Relaxed structures from a DFT study of these cases:
- MoCl5 adsorbed on a full inhibitor layer of aniline (bound by aniline → C6H6N* + H*; 4.5 per nm²) on bare C54-TiSi2(001)
- the reaction [C6H6N]* + MoCl5 → Cl* + [C6H6N]MoCl4 at a full inhibitor layer of aniline (bound by aniline → C6H6N* + H*; 4.5 per nm²) on bare C54-TiSi2(001)
- the reaction MoCl5 → MoCl4* + Cl* at a full inhibitor layer of aniline (bound by aniline → C6H6N* + H*; 4.5 per nm²) on bare C54-TiSi2(001)
- MoCl5 adsorbed on a full inhibitor layer of aniline (bound by aniline → C6H6N* + H*; 4.5 per nm²), less one molecule per cell, on bare C54-TiSi2(001)
- the reaction MoCl5 → MoCl4* + Cl* at a full inhibitor layer of aniline (bound by aniline → C6H6N* + H*; 4.5 per nm²), less one molecule per cell, on bare C54-TiSi2(001)

They can include metastable forms and reference structures, such as a clean host or a free molecule. Learned potentials proposed many of the starting structures, and made any amorphous part.

A slab (C42Cl5H49MoN7Si64Ti32, net moment 2 μB), relaxed in r2SCAN+rVV10 with the first 48 atoms held:
200
Lattice="12.5473 0 0 -1.763 12.492 0 0 0 30" pbc="T T F"
Si 4.962 0.254 6
Ti 2.242 0.781 6
Si 12.07 1.307 6
Si 9.447 1.816 6
Ti 6.727 2.342 6
Si 4.008 2.869 6
Si 1.384 3.377 6
Ti 11.212 3.904 6
Si 8.493 4.43 6
Si 5.869 4.939 6
Ti 3.15 5.465 6
Si 0.43 5.992 6
Si 10.354 6.5 6
Ti 7.634 7.027 6
Si 4.915 7.553 6
Si 2.292 8.062 6
Ti -0.428 8.588 6
Si 9.4 9.115 6
Si 6.776 9.623 6
Ti 4.057 10.15 6
Si 1.338 10.676 6
Si -1.286 11.184 6
Ti 8.542 11.711 6
Si 5.822 12.238 6
Ti 0 0 8.127
Si 9.828 0.527 8.127
Si 7.204 1.035 8.127
Ti 4.485 1.562 8.127
Si 1.765 2.088 8.127
Si 11.689 2.596 8.127
Ti 8.97 3.123 8.127
Si 6.25 3.65 8.127
Si 3.627 4.158 8.127
Ti 0.907 4.684 8.127
Si 10.735 5.211 8.127
Si 8.112 5.719 8.127
Ti 5.392 6.246 8.127
Si 2.673 6.773 8.127
Si 0.049 7.281 8.127
Ti 9.877 7.808 8.127
Si 7.158 8.334 8.127
Si 4.534 8.842 8.127
Ti 1.815 9.369 8.127
Si -0.905 9.896 8.127
Si 9.019 10.404 8.127
Ti 6.299 10.931 8.127
Si 3.58 11.457 8.127
Si 0.956 11.965 8.127
Si 5.387 2.622 10.221
Ti 6.262 0.014 10.295
Si 3.543 0.486 10.271
Si 0.906 1.072 10.291
Ti 10.739 1.563 10.283
Si 8.052 2.073 10.257
Ti 2.692 3.125 10.279
Si -0.012 3.605 10.273
Si 9.883 4.18 10.283
Ti 7.172 4.69 10.269
Si 4.422 5.263 10.253
Si 1.838 5.729 10.287
Ti -0.863 6.219 10.285
Si 8.977 6.721 10.257
Si 6.306 7.295 10.296
Ti 3.593 7.865 10.321
Si 0.899 8.287 10.28
Si 10.807 8.82 10.273
Ti 8.117 9.368 10.284
Si 5.436 9.852 10.333
Si 2.729 10.446 10.31
Ti 0.038 10.913 10.275
Si 9.888 11.432 10.276
Si 7.185 11.977 10.302
Si 5.796 1.454 12.343
Si 3.244 1.755 12.281
Si 7.673 3.278 12.305
Si 4.111 6.478 12.309
Si 11.151 7.613 12.33
Si 8.589 7.925 12.263
Si 0.574 9.501 12.339
Si 4.805 11.071 12.331
Si -0.383 12.248 12.345
Si 11.14 0.253 12.352
Si 10.247 2.984 12.351
Ti 4.93 3.894 12.366
Si 2.349 4.451 12.43
Si -0.454 4.842 12.367
Si 6.63 5.915 12.405
Si 7.844 10.736 12.368
Ti 8.489 0.785 12.585
Ti 0.437 2.317 12.63
Ti 9.354 5.454 12.617
Si 3.077 9.256 12.552
Ti 10.435 10.152 12.577
Ti 1.24 6.841 12.658
Ti 6.003 8.462 12.707
Ti 2.213 11.742 12.721
H 5.703 11.743 13.403
H -1.058 11.477 13.544
H 11.749 0.938 13.59
H 3.431 4.044 13.597
H 6.131 4.845 13.563
H -0.034 5.671 13.611
H 7.126 10.171 13.578
Cl 5.543 0.696 14.548
N 8.828 0.918 14.53
N 9.854 9.948 14.476
N 0.62 2.554 14.586
N 9.137 5.607 14.571
H 8.57 6.461 14.593
N 1.667 6.662 14.557
H 2.675 6.8 14.62
H 9.519 8.989 14.566
H 3.277 2.239 14.677
N 6.231 8.226 14.666
H 9.411 0.109 14.76
H 4.98 5.856 14.805
Cl 3.229 9.088 14.801
H -0.346 2.644 14.903
H 7.27 3.105 14.886
N 1.56 11.639 14.904
H 3.253 0.161 15.035
H 6.617 9.116 14.976
H 0.291 9.178 15.03
H 10.681 12.42 15.229
H 10.438 3.441 15.434
H 11.678 6.141 15.363
C 2.819 2.487 15.625
C 8.381 1.449 15.721
C 1.436 2.702 15.689
C 9.675 10.564 15.7
C 7.545 2.572 15.791
C 5.266 6.275 15.761
C 1.206 6.492 15.849
C 5.89 7.525 15.81
C 9.281 5.19 15.882
C 0.243 9.784 15.925
C 0.778 11.078 15.942
Cl 5.489 10.954 16.046
C 10.153 11.855 15.987
C 10.001 4.037 16.229
C -0.131 6.219 16.152
Mo 3.191 11.157 16.266
H 8.689 8.852 16.538
H 4.67 2.389 16.671
H 8.098 6.796 16.67
H 3.114 6.955 16.695
C 9.039 9.859 16.738
C 3.609 2.578 16.756
H 4.428 4.652 16.839
C 8.737 0.826 16.929
C 0.897 3.052 16.938
C 4.96 5.587 16.921
C 8.685 5.924 16.919
C 2.1 6.67 16.916
H 7.601 12.444 16.886
C 7.075 3.02 17.012
H -0.153 3.293 17
H 6.464 3.909 17.043
H 2.762 0.386 17.111
C 6.154 8.058 17.091
H -0.785 8.316 17.056
C -0.338 9.294 17.074
C 0.688 11.844 17.126
H 6.593 9.04 17.171
C 10.029 12.378 17.264
H 12.214 0.864 17.468
C -0.525 6.128 17.476
C 10.119 3.657 17.553
H 10.982 5.996 17.699
H 10.645 2.745 17.802
Cl 3.048 9.562 17.919
Cl 5.273 0.202 17.971
C 3.053 2.876 17.995
C 8.897 10.401 18.004
C 8.264 1.274 18.143
C 1.688 3.125 18.072
C 7.42 2.378 18.192
C 8.796 5.532 18.243
C 5.25 6.108 18.174
C 1.701 6.545 18.231
C 5.835 7.366 18.245
C -0.332 10.016 18.267
C 0.167 11.3 18.291
C 9.406 11.664 18.282
C 0.374 6.269 18.524
C 9.523 4.395 18.571
H 8.404 9.824 18.779
H 3.681 2.916 18.877
H 8.536 0.745 19.049
H 1.231 3.396 19.016
H 8.308 6.12 19.011
H 2.429 6.701 19.019
H 7.033 2.737 19.138
H 4.992 5.557 19.071
H 6.034 7.827 19.207
H -0.755 9.569 19.159
H 0.149 11.899 19.193
H 9.319 12.089 19.275
H 0.03 6.193 19.55
H 9.614 4.073 19.601

A slab (C36ClH43N6Si64Ti32), relaxed in r2SCAN+rVV10 with the first 48 atoms held:
182
Lattice="12.5473 0 0 -1.763 12.492 0 0 0 30" pbc="T T F"
Si 4.962 0.254 6
Ti 2.242 0.781 6
Si 12.07 1.307 6
Si 9.447 1.816 6
Ti 6.727 2.342 6
Si 4.008 2.869 6
Si 1.384 3.377 6
Ti 11.212 3.904 6
Si 8.493 4.43 6
Si 5.869 4.939 6
Ti 3.15 5.465 6
Si 0.43 5.992 6
Si 10.354 6.5 6
Ti 7.634 7.027 6
Si 4.915 7.553 6
Si 2.292 8.062 6
Ti -0.428 8.588 6
Si 9.4 9.115 6
Si 6.776 9.623 6
Ti 4.057 10.15 6
Si 1.338 10.676 6
Si -1.286 11.184 6
Ti 8.542 11.711 6
Si 5.822 12.238 6
Ti 0 0 8.127
Si 9.828 0.527 8.127
Si 7.204 1.035 8.127
Ti 4.485 1.562 8.127
Si 1.765 2.088 8.127
Si 11.689 2.596 8.127
Ti 8.97 3.123 8.127
Si 6.25 3.65 8.127
Si 3.627 4.158 8.127
Ti 0.907 4.684 8.127
Si 10.735 5.211 8.127
Si 8.112 5.719 8.127
Ti 5.392 6.246 8.127
Si 2.673 6.773 8.127
Si 0.049 7.281 8.127
Ti 9.877 7.808 8.127
Si 7.158 8.334 8.127
Si 4.534 8.842 8.127
Ti 1.815 9.369 8.127
Si -0.905 9.896 8.127
Si 9.019 10.404 8.127
Ti 6.299 10.931 8.127
Si 3.58 11.457 8.127
Si 0.956 11.965 8.127
Ti 3.614 7.819 10.236
Si 3.562 0.503 10.271
Si 0.92 1.076 10.272
Ti 10.755 1.563 10.289
Si 8.056 2.07 10.263
Si 5.401 2.58 10.264
Ti 2.687 3.13 10.33
Si -0.012 3.621 10.288
Si 9.878 4.175 10.274
Ti 7.167 4.689 10.3
Si 4.429 5.222 10.278
Si 1.837 5.747 10.275
Ti -0.866 6.239 10.269
Si 8.973 6.741 10.255
Si 6.297 7.3 10.288
Si 0.914 8.293 10.28
Si 10.805 8.836 10.272
Ti 8.103 9.387 10.317
Si 5.421 9.848 10.321
Si 2.731 10.415 10.256
Ti 0.035 10.924 10.266
Si 9.876 11.435 10.273
Si 7.206 11.982 10.335
Ti 4.515 12.484 10.261
Si 5.751 1.358 12.322
Si 3.207 1.689 12.35
Si 7.683 3.266 12.31
Si 4.033 6.491 12.31
Si 11.111 7.598 12.311
Si 8.465 7.898 12.281
Si 3.09 9.199 12.316
Si 0.543 9.51 12.318
Si 4.809 11.116 12.325
Si -0.404 12.265 12.333
Si 11.172 0.258 12.385
Si 10.259 2.992 12.35
Ti 4.945 3.85 12.445
Si -0.483 4.935 12.356
Si 6.548 5.942 12.422
Si 2.409 4.518 12.464
Si 7.882 10.757 12.46
Ti 8.45 0.793 12.63
Ti 0.445 2.348 12.615
Ti 9.344 5.457 12.568
Ti 5.77 8.452 12.648
Ti 10.48 10.144 12.599
Ti 2.244 11.663 12.559
Ti 1.309 6.981 12.671
H 5.564 11.67 13.533
H 11.803 1.009 13.619
H 6.075 4.921 13.635
H 0.032 5.647 13.639
H -0.979 11.454 13.571
H 3.429 4 13.673
H 7.3 10.308 13.771
N 0.779 2.961 14.481
N 8.967 5.528 14.503
H 9.68 8.819 14.523
N 9.953 9.8 14.482
N 8.763 0.77 14.571
H 0.372 3.892 14.567
N 1.495 7.297 14.603
N 5.606 8.447 14.608
H 8.391 6.352 14.672
H 9.658 0.37 14.847
H 4.454 6.027 14.759
H 2.439 7.651 14.761
Cl 2.372 11.517 14.813
H 5.936 9.374 14.89
H 6.718 2.424 14.987
H 2.143 0.75 15.107
H 10.647 3.529 15.052
H 11.473 6.585 15.087
H 10.721 12.226 15.336
C 7.901 0.763 15.661
C 6.827 1.659 15.746
C 1.298 2.634 15.721
C 9.008 4.78 15.671
C 4.702 6.466 15.718
C 9.761 10.339 15.739
C 9.938 3.747 15.844
C 0.838 7.29 15.822
C 5.29 7.741 15.759
C 1.997 1.437 15.931
C -0.502 6.885 15.958
C 10.202 11.629 16.075
H 8.774 8.577 16.496
H 7.384 5.856 16.601
H 0.606 4.454 16.658
C 8.119 5.065 16.724
C 9.124 9.577 16.738
H 7.177 11.659 16.665
C 6.331 12.338 16.708
C 5.957 1.618 16.824
C 1.14 3.52 16.805
H 3.949 4.792 16.811
H 5.134 2.321 16.872
C 4.42 5.767 16.88
H 2.556 8.031 16.892
C 9.97 3.021 17.022
C 1.526 7.7 16.981
C 5.564 8.292 17.026
H 10.696 2.224 17.132
H 6.003 9.284 17.083
C 2.511 1.131 17.18
C 11.441 6.858 17.206
H 3.05 0.201 17.31
H 10.415 6.518 17.289
C 10.042 12.116 17.364
H 12.202 0.603 17.607
C 6.141 0.692 17.845
C 5.457 12.305 17.783
C 8.159 4.332 17.898
C 8.957 10.077 18.018
C 1.656 3.204 18.051
C 9.084 3.303 18.056
C 4.713 6.316 18.125
C 2.344 2.008 18.249
C 5.282 7.585 18.185
C 0.909 7.676 18.219
C -0.41 7.249 18.345
C 9.418 11.35 18.344
H 5.621 11.589 18.581
H 5.457 0.663 18.685
H 7.452 4.559 18.688
H 8.471 9.463 18.769
H 1.518 3.901 18.87
H 9.106 2.72 18.968
H 4.485 5.769 19.031
H 1.467 7.994 19.093
H 5.505 8.035 19.147
H 2.745 1.763 19.225
H -0.893 7.229 19.314
H 9.298 11.737 19.348

A slab (C36Cl5H42MoN6Si64Ti32, net moment 2 μB), relaxed in r2SCAN+rVV10 with the first 48 atoms held:
186
Lattice="12.5473 0 0 -1.763 12.492 0 0 0 25" pbc="T T F"
Si 4.962 0.254 6
Ti 2.242 0.781 6
Si 12.07 1.307 6
Si 9.447 1.816 6
Ti 6.727 2.342 6
Si 4.008 2.869 6
Si 1.384 3.377 6
Ti 11.212 3.904 6
Si 8.493 4.43 6
Si 5.869 4.939 6
Ti 3.15 5.465 6
Si 0.43 5.992 6
Si 10.354 6.5 6
Ti 7.634 7.027 6
Si 4.915 7.553 6
Si 2.292 8.062 6
Ti -0.428 8.588 6
Si 9.4 9.115 6
Si 6.776 9.623 6
Ti 4.057 10.15 6
Si 1.338 10.676 6
Si -1.286 11.184 6
Ti 8.542 11.711 6
Si 5.822 12.238 6
Ti 0 0 8.127
Si 9.828 0.527 8.127
Si 7.204 1.035 8.127
Ti 4.485 1.562 8.127
Si 1.765 2.088 8.127
Si 11.689 2.596 8.127
Ti 8.97 3.123 8.127
Si 6.25 3.65 8.127
Si 3.627 4.158 8.127
Ti 0.907 4.684 8.127
Si 10.735 5.211 8.127
Si 8.112 5.719 8.127
Ti 5.392 6.246 8.127
Si 2.673 6.773 8.127
Si 0.049 7.281 8.127
Ti 9.877 7.808 8.127
Si 7.158 8.334 8.127
Si 4.534 8.842 8.127
Ti 1.815 9.369 8.127
Si -0.905 9.896 8.127
Si 9.019 10.404 8.127
Ti 6.299 10.931 8.127
Si 3.58 11.457 8.127
Si 0.956 11.965 8.127
Ti 10.767 1.57 10.241
Si 5.393 2.617 10.222
Si 3.58 0.491 10.271
Si 0.912 1.036 10.314
Si 8.072 2.06 10.269
Ti 2.693 3.12 10.307
Si -0.012 3.626 10.266
Si 9.893 4.16 10.292
Ti 7.175 4.691 10.285
Si 4.434 5.225 10.253
Si 1.839 5.733 10.281
Ti -0.868 6.229 10.293
Si 8.95 6.752 10.293
Si 6.31 7.306 10.284
Ti 3.604 7.818 10.251
Si 0.908 8.296 10.287
Si 10.788 8.843 10.3
Ti 8.098 9.378 10.341
Si 5.401 9.844 10.27
Si 2.725 10.434 10.266
Ti 0.036 10.905 10.271
Si 7.252 11.986 10.293
Ti 4.543 12.464 10.296
Si 9.872 11.462 10.378
Si 5.769 1.44 12.24
Si 3.211 1.709 12.341
Si 7.674 3.287 12.298
Si 4.073 6.451 12.287
Si 11.161 7.609 12.336
Si 3.136 9.244 12.308
Si 0.571 9.526 12.347
Si 5.09 11.027 12.331
Si 11 0.361 12.408
Si 10.243 2.903 12.361
Ti 4.942 3.879 12.413
Si 2.395 4.49 12.427
Si -0.411 4.896 12.378
Si 6.602 5.947 12.426
Si 8.569 7.94 12.376
Si -0.268 12.251 12.357
Si 7.692 10.705 12.509
Ti 8.404 0.794 12.649
Ti 0.476 2.367 12.576
Ti 9.38 5.406 12.6
Ti 5.778 8.502 12.616
Ti 10.361 10.089 12.629
Ti 2.36 11.706 12.606
Ti 1.328 6.956 12.661
H 11.936 0.977 13.5
H -1.156 11.641 13.46
H 3.439 3.997 13.647
H 6.126 4.884 13.597
H 0.041 5.712 13.636
H 8.593 10.272 13.729
H 5.935 2.515 14.546
N 0.93 2.785 14.456
N 9.254 5.31 14.537
N 2.659 11.816 14.528
N 8.078 0.89 14.578
H 0.797 3.788 14.587
N 1.742 7.041 14.579
N 5.452 8.602 14.552
H 4.906 0.214 14.678
H 2.718 7.317 14.696
H 5.299 9.604 14.685
H 8.714 6.15 14.768
H 8.812 0.269 14.934
H 11.057 3.363 14.94
Cl 10.993 9.695 15.041
H 1.321 0.191 15.108
H 1.207 9.637 15.094
H 5.763 5.994 15.156
H -0.854 6.778 15.271
C 6.279 2.247 15.536
C 7.412 1.425 15.672
C 1.354 2.276 15.672
C 9.483 4.612 15.717
C 10.468 3.62 15.811
C 1.233 6.732 15.833
C 5.337 8.009 15.798
C 2.508 11.214 15.769
C 1.514 0.903 15.902
C 1.701 10.085 15.946
Cl 9.158 12.214 15.912
C 5.554 6.638 16
C -0.144 6.62 16.075
Cl 8.37 8.281 16.228
H 4.655 3.262 16.481
C 5.561 2.685 16.636
H 1.474 4.229 16.565
C 1.602 3.166 16.732
H 3.177 6.674 16.743
H 5.51 0.153 16.769
H 7.973 5.68 16.813
H 4.886 9.872 16.78
C 8.752 4.932 16.873
C 2.114 6.578 16.917
C 5.061 8.811 16.918
Mo 9.36 10.18 16.918
C 3.123 11.776 16.896
C 7.819 1.111 16.982
C 10.741 3.013 17.028
H 8.686 0.481 17.133
H 11.527 2.271 17.087
C 1.872 0.445 17.158
C 1.476 9.587 17.219
C 5.543 6.113 17.285
H 0.792 8.763 17.348
H 0.205 11.873 17.325
H 5.743 5.058 17.423
C -0.609 6.373 17.358
H 10.871 6.307 17.528
C 5.977 2.362 17.923
C 1.974 2.701 17.98
C 7.119 1.582 18.08
C 9.028 4.319 18.083
C 2.107 1.334 18.203
C 10.035 3.364 18.173
C 1.641 6.325 18.193
C 5.051 8.277 18.193
C 2.923 11.25 18.16
C 2.084 10.156 18.333
C 0.273 6.221 18.424
C 5.305 6.924 18.389
Cl 10.973 9.874 18.442
Cl 7.738 10.672 18.498
H 5.409 2.695 18.783
H 2.148 3.413 18.779
H 8.45 4.593 18.958
H 2.35 6.225 19.007
H 4.859 8.929 19.036
H 3.415 11.714 19.009
H 7.466 1.314 19.072
H 10.261 2.887 19.118
H 2.391 0.957 19.178
H 1.893 9.751 19.32
H -0.108 6.033 19.42
H 5.32 6.507 19.389

A slab (C36Cl5H42MoN6Si64Ti32, net moment 2.1 μB), relaxed in r2SCAN+rVV10 with the first 48 atoms held:
186
Lattice="12.5473 0 0 -1.763 12.492 0 0 0 25" pbc="T T F"
Si 4.962 0.254 6
Ti 2.242 0.781 6
Si 12.07 1.307 6
Si 9.447 1.816 6
Ti 6.727 2.342 6
Si 4.008 2.869 6
Si 1.384 3.377 6
Ti 11.212 3.904 6
Si 8.493 4.43 6
Si 5.869 4.939 6
Ti 3.15 5.465 6
Si 0.43 5.992 6
Si 10.354 6.5 6
Ti 7.634 7.027 6
Si 4.915 7.553 6
Si 2.292 8.062 6
Ti -0.428 8.588 6
Si 9.4 9.115 6
Si 6.776 9.623 6
Ti 4.057 10.15 6
Si 1.338 10.676 6
Si -1.286 11.184 6
Ti 8.542 11.711 6
Si 5.822 12.238 6
Ti 0 0 8.127
Si 9.828 0.527 8.127
Si 7.204 1.035 8.127
Ti 4.485 1.562 8.127
Si 1.765 2.088 8.127
Si 11.689 2.596 8.127
Ti 8.97 3.123 8.127
Si 6.25 3.65 8.127
Si 3.627 4.158 8.127
Ti 0.907 4.684 8.127
Si 10.735 5.211 8.127
Si 8.112 5.719 8.127
Ti 5.392 6.246 8.127
Si 2.673 6.773 8.127
Si 0.049 7.281 8.127
Ti 9.877 7.808 8.127
Si 7.158 8.334 8.127
Si 4.534 8.842 8.127
Ti 1.815 9.369 8.127
Si -0.905 9.896 8.127
Si 9.019 10.404 8.127
Ti 6.299 10.931 8.127
Si 3.58 11.457 8.127
Si 0.956 11.965 8.127
Si 5.382 2.621 10.226
Ti 3.603 7.823 10.233
Ti 0.032 10.916 10.23
Si 3.576 0.495 10.263
Si 0.906 1.037 10.309
Ti 10.75 1.556 10.261
Si 8.052 2.078 10.261
Ti 2.678 3.127 10.32
Si -0.023 3.625 10.32
Si 9.878 4.175 10.286
Ti 7.167 4.696 10.291
Si 4.447 5.228 10.259
Si 1.841 5.733 10.277
Si 8.96 6.754 10.286
Si 6.318 7.294 10.281
Si 0.904 8.328 10.265
Si 10.792 8.845 10.272
Si 5.387 9.843 10.255
Si 2.727 10.433 10.259
Si 9.888 11.446 10.332
Si 7.249 11.974 10.288
Ti 4.538 12.472 10.304
Ti -0.849 6.21 10.366
Ti 8.089 9.394 10.355
Si 5.806 1.483 12.267
Si 3.22 1.706 12.33
Si 10.368 2.991 12.336
Si 7.723 3.301 12.316
Si 4.025 6.467 12.287
Si 11.12 7.634 12.305
Si 8.528 7.953 12.336
Si 3.149 9.229 12.295
Si 0.607 9.611 12.309
Si 5.128 11.03 12.309
Si -0.233 12.216 12.324
Si 11.037 0.214 12.389
Ti 4.878 3.872 12.413
Si 6.548 5.918 12.444
Si 2.284 4.527 12.457
Ti 1.407 7.081 12.536
Ti 8.417 0.793 12.572
Ti 0.496 2.29 12.602
Si -0.321 4.858 12.601
Ti 9.346 5.462 12.607
Ti 5.775 8.478 12.606
Ti 10.496 10.122 12.581
Si 7.659 10.702 12.603
Ti 2.395 11.718 12.573
H 11.979 0.896 13.437
H -1.085 11.571 13.453
H 3.371 4.02 13.62
H 6.032 4.865 13.618
H -0.531 5.077 14.069
H 7.831 10.37 14.062
N 8.115 0.627 14.496
N 0.869 2.561 14.533
N 9.422 5.685 14.544
N 1.123 7.097 14.463
N 5.499 8.531 14.546
N 2.694 11.864 14.495
H 4.801 0.324 14.643
H 0.303 7.685 14.634
H 9.309 6.695 14.661
H 5.029 9.428 14.691
H 6.866 12.263 14.726
H 1.997 0.139 14.828
H 6.593 2.819 14.793
H 0.685 3.535 14.779
H 1.874 9.362 15.019
Cl 10.659 9.665 14.988
H 3.441 5.926 15.066
H 6.84 6.275 15.12
H 9.757 3.09 15.155
C 1.423 6.419 15.632
C 1.525 0.539 15.713
C 7.574 1.112 15.675
C 0.983 1.825 15.695
C 6.788 2.274 15.709
C 2.58 11.266 15.742
Cl 10.929 0.087 15.781
C 9.618 5.144 15.804
C 2.679 5.83 15.832
C 5.607 7.916 15.781
C 2.11 9.955 15.894
C 9.776 3.766 16.005
C 6.33 6.728 15.961
H -0.492 6.821 16.529
C 0.477 6.355 16.67
H 4.997 0.534 16.783
H 9.519 7.068 16.78
H 4.516 9.466 16.797
C 7.815 0.444 16.89
C 0.506 2.363 16.913
C 6.283 2.749 16.908
H 0.121 3.375 16.917
H 5.668 3.639 16.898
C 9.648 5.998 16.923
C 5.032 8.521 16.912
Cl 7.995 9.532 16.947
H 0.184 11.28 16.871
C 2.894 12.004 16.892
H 6.628 12.017 16.887
C -0.273 12.26 16.87
C 2.974 5.213 17.038
H 3.959 4.792 17.188
C 6.465 6.176 17.224
C 1.946 9.42 17.164
Mo 9.787 10.892 17.226
C 9.927 3.262 17.288
H 7.068 5.287 17.349
H 1.58 8.409 17.273
H 10.036 2.193 17.426
C 0.789 5.751 17.876
C 0.937 0.278 18.047
C 7.35 0.956 18.088
C 0.47 1.602 18.057
C 6.577 2.114 18.11
C 2.041 5.176 18.069
C 9.805 5.486 18.199
C 5.149 7.948 18.165
C 2.741 11.456 18.154
C 5.868 6.771 18.332
Cl -1.294 9.432 18.259
C 2.254 10.163 18.299
C 9.938 4.113 18.39
H 0.045 5.73 18.664
H 7.588 0.432 19.007
H 0.063 2.022 18.969
H 6.201 2.509 19.045
H 2.29 4.703 19.011
H 9.812 6.165 19.043
H 4.696 8.442 19.016
H 2.988 12.054 19.024
H -0.782 12.197 18.964
Cl 8.831 11.806 19.121
H 5.986 6.332 19.315
H 2.108 9.733 19.283
H 10.047 3.704 19.388

A slab (C36H42N6Si64Ti32), relaxed in r2SCAN+rVV10 with the first 48 atoms held:
180
Lattice="12.5473 0 0 -1.763 12.492 0 0 0 27.5" pbc="T T F"
Si 4.962 0.254 6
Ti 2.242 0.781 6
Si 12.07 1.307 6
Si 9.447 1.816 6
Ti 6.727 2.342 6
Si 4.008 2.869 6
Si 1.384 3.377 6
Ti 11.212 3.904 6
Si 8.493 4.43 6
Si 5.869 4.939 6
Ti 3.15 5.465 6
Si 0.43 5.992 6
Si 10.354 6.5 6
Ti 7.634 7.027 6
Si 4.915 7.553 6
Si 2.292 8.062 6
Ti -0.428 8.588 6
Si 9.4 9.115 6
Si 6.776 9.623 6
Ti 4.057 10.15 6
Si 1.338 10.676 6
Si -1.286 11.184 6
Ti 8.542 11.711 6
Si 5.822 12.238 6
Ti 0 0 8.127
Si 9.828 0.527 8.127
Si 7.204 1.035 8.127
Ti 4.485 1.562 8.127
Si 1.765 2.088 8.127
Si 11.689 2.596 8.127
Ti 8.97 3.123 8.127
Si 6.25 3.65 8.127
Si 3.627 4.158 8.127
Ti 0.907 4.684 8.127
Si 10.735 5.211 8.127
Si 8.112 5.719 8.127
Ti 5.392 6.246 8.127
Si 2.673 6.773 8.127
Si 0.049 7.281 8.127
Ti 9.877 7.808 8.127
Si 7.158 8.334 8.127
Si 4.534 8.842 8.127
Ti 1.815 9.369 8.127
Si -0.905 9.896 8.127
Si 9.019 10.404 8.127
Ti 6.299 10.931 8.127
Si 3.58 11.457 8.127
Si 0.956 11.965 8.127
Ti 10.752 1.567 10.243
Si 5.383 2.615 10.245
Ti 3.601 7.829 10.231
Ti 0.023 10.922 10.246
Si 3.566 0.487 10.28
Si 0.933 1.025 10.307
Si 8.059 2.063 10.262
Ti 2.68 3.123 10.321
Si -0.019 3.618 10.314
Si 9.877 4.184 10.279
Ti 7.169 4.689 10.308
Si 4.446 5.236 10.275
Si 1.848 5.745 10.271
Si 8.956 6.737 10.278
Si 6.315 7.296 10.294
Si 0.904 8.331 10.279
Si 10.813 8.82 10.254
Ti 8.103 9.379 10.316
Si 5.401 9.845 10.267
Si 2.728 10.437 10.283
Si 9.865 11.465 10.277
Si 7.227 11.977 10.276
Ti 4.528 12.477 10.308
Ti -0.846 6.214 10.385
Si 11.064 0.264 12.321
Si 5.802 1.475 12.299
Si 3.197 1.706 12.341
Si 10.362 2.992 12.31
Si 7.734 3.265 12.319
Si 4.059 6.509 12.306
Si 11.099 7.658 12.341
Si 8.543 7.948 12.321
Si 3.157 9.218 12.324
Si 0.565 9.595 12.34
Si 5.103 11.041 12.317
Ti 4.873 3.875 12.435
Si 2.285 4.533 12.43
Ti 10.337 10.124 12.409
Si -0.326 12.155 12.392
Si 6.541 5.917 12.468
Si 7.751 10.708 12.471
Ti 8.467 0.75 12.574
Ti 0.45 2.256 12.611
Si -0.278 4.838 12.594
Ti 9.341 5.438 12.607
Ti 1.454 7.079 12.56
Ti 5.851 8.535 12.615
Ti 2.34 11.715 12.625
H 11.857 0.917 13.5
H -1.184 11.359 13.507
H 3.329 4.049 13.635
H 6.038 4.875 13.657
H 8.779 10.232 13.683
H -0.512 5.066 14.055
N 8.393 0.633 14.545
N 0.915 2.434 14.521
N 1.314 6.957 14.498
N 9.448 5.558 14.557
N 5.815 8.751 14.568
N 2.627 11.891 14.551
H 4.601 0.391 14.673
H 1.167 3.404 14.707
H 0.329 7.176 14.666
H 5.326 9.644 14.662
H 6.89 2.836 14.799
H 9.121 6.504 14.759
H 7.093 12.246 14.778
H 10.246 3.028 14.94
H 3.904 6.614 15.076
H 6.919 6.407 15.245
H 1.947 9.369 15.165
H 10.75 12.488 15.161
C 7.963 1.213 15.724
C 1.176 1.704 15.67
C 7.172 2.372 15.736
C 9.915 5.002 15.737
C 1.837 6.409 15.656
C 10.316 3.661 15.818
C 3.22 6.272 15.847
C 6.145 8.329 15.839
C 2.705 11.289 15.797
C 0.642 0.426 15.889
C 2.312 9.956 16.001
C 6.739 7.081 16.077
H 2.416 3.25 16.512
H -0.095 6.093 16.552
C 2 2.259 16.666
C 0.977 6.013 16.696
H 5.254 0.562 16.752
H 5.382 10.114 16.779
C 6.746 2.931 16.93
H 6.121 3.817 16.901
C 10.01 5.789 16.899
H 9.722 6.834 16.852
C 5.872 9.159 16.943
C 3.179 12.024 16.897
C 8.309 0.643 16.963
H 11.082 2.091 17.046
C 10.773 3.129 17.012
H 7.159 12.238 16.977
C 3.71 5.789 17.051
C -0.827 12.219 17.051
H 4.78 5.733 17.195
H -1.246 11.23 17.196
C 2.368 9.4 17.271
C 7.045 6.685 17.371
H 2.057 8.373 17.416
H 7.486 5.71 17.535
C 2.281 1.558 17.825
C 1.479 5.536 17.895
C 1.754 0.284 18.027
C 7.104 2.363 18.149
C 10.444 5.244 18.097
C 2.852 5.428 18.085
C 7.892 1.215 18.152
C 10.828 3.909 18.163
C 6.19 8.758 18.228
C 3.239 11.455 18.158
C 2.825 10.142 18.356
C 6.782 7.518 18.454
H 2.928 2.007 18.572
H 0.788 5.241 18.675
H 0.23 12.218 18.924
H 3.252 5.068 19.025
H 10.494 5.873 18.979
H 3.606 12.048 18.988
H 8.185 0.76 19.092
H 6.776 2.809 19.08
H 11.175 3.48 19.095
H 5.958 9.414 19.059
H 2.867 9.693 19.341
H 7.024 7.197 19.46
